Relaxed surfaces of Ti9Sb6Te6K4 (R-3m)

Miller indices refer to the conventional cell with roughly a = 4.1 Å, c = 140.8 Å. A slab's termination, or an adsorbate's site, needn't be the most stable one. Unless it was free, the lattice is the bulk crystal's, which may come from another functional.

A (0001) slab (4 K, 6 Sb, 6 Te and 9 Ti atoms, net moment 1.4 μB), relaxed in r2SCAN+rVV10:
25
Lattice="4.0855 0 0 -2.0427 3.5381 0 0 0 58.0656" pbc="T T F"
K 0 0 7.816
Te 0 2.359 10.22
Ti 2.043 1.179 11.807
Sb 0 0 13.301
Ti 2.043 1.179 14.805
Te 0 2.359 16.378
K 0 0 18.864
Te 2.043 1.179 21.349
Ti 0 2.359 22.903
Sb 0 0 24.472
Ti 0 2.359 25.964
Sb 2.043 1.179 27.509
Ti 0 2.359 29.033
Sb 0 0 30.556
Ti 0 2.359 32.101
Sb 2.043 1.179 33.594
Ti 0 2.359 35.162
Te 0 0 36.716
K 2.043 1.179 39.202
Te 0 2.359 41.687
Ti 0 0 43.261
Sb 2.043 1.179 44.765
Ti 0 0 46.258
Te 0 2.359 47.846
K 2.043 1.179 50.249
